Relaxed crystal structures

BaSrTi2O6 (P4/mmm), relaxed in r2SCANh:
{"group": "P4/mmm", "cell": {"a": 3.94, "c": 7.875}, "sites": [["Ba", "1a", 0, 0, 0], ["Sr", "1b", 0, 0, 0.5], ["Ti", "2h", 0.5, 0.5, 0.2551], ["O", "1c", 0.5, 0.5, 0], ["O", "1d", 0.5, 0.5, 0.5], ["O", "4i", 0, 0.5, 0.2583]]}

BaSrZr2O6 (P4/mmm), relaxed in r2SCANh:
{"group": "P4/mmm", "cell": {"a": 4.167, "c": 8.332}, "sites": [["Ba", "1a", 0, 0, 0], ["Sr", "1b", 0, 0, 0.5], ["Zr", "2h", 0.5, 0.5, 0.2533], ["O", "1c", 0.5, 0.5, 0], ["O", "1d", 0.5, 0.5, 0.5], ["O", "4i", 0, 0.5, 0.2566]]}

BaCaTi2O6 (P4/mmm), relaxed in r2SCANh:
{"group": "P4/mmm", "cell": {"a": 3.915, "c": 7.816}, "sites": [["Ba", "1a", 0, 0, 0], ["Ca", "1b", 0, 0, 0.5], ["Ti", "2h", 0.5, 0.5, 0.2584], ["O", "1c", 0.5, 0.5, 0], ["O", "1d", 0.5, 0.5, 0.5], ["O", "4i", 0, 0.5, 0.264]]}

RaSrZr2O6 (P4/mmm), relaxed in r2SCANh:
{"group": "P4/mmm", "cell": {"a": 4.187, "c": 8.373}, "sites": [["Ra", "1a", 0, 0, 0], ["Sr", "1b", 0, 0, 0.5], ["Zr", "2h", 0.5, 0.5, 0.2556], ["O", "1c", 0.5, 0.5, 0], ["O", "1d", 0.5, 0.5, 0.5], ["O", "4i", 0, 0.5, 0.2606]]}

RaSrTi2O6 (P4/mmm), relaxed in r2SCANh:
{"group": "P4/mmm", "cell": {"a": 3.968, "c": 7.935}, "sites": [["Ra", "1a", 0, 0, 0], ["Sr", "1b", 0, 0, 0.5], ["Ti", "2h", 0.5, 0.5, 0.2584], ["O", "1c", 0.5, 0.5, 0], ["O", "1d", 0.5, 0.5, 0.5], ["O", "4i", 0, 0.5, 0.2631]]}

BaSrTi2O6 (P4mm), relaxed in r2SCANh:
{"group": "P4mm", "cell": {"a": 3.928, "c": 8.006}, "sites": [["Ba", "1a", 0, 0, 0], ["Sr", "1a", 0, 0, 0.5027], ["Ti", "1b", 0.5, 0.5, 0.2632], ["Ti", "1b", 0.5, 0.5, 0.7509], ["O", "1b", 0.5, 0.5, 0.983], ["O", "1b", 0.5, 0.5, 0.4894], ["O", "2c", 0.5, 0, 0.2488], ["O", "2c", 0.5, 0, 0.7317]]}
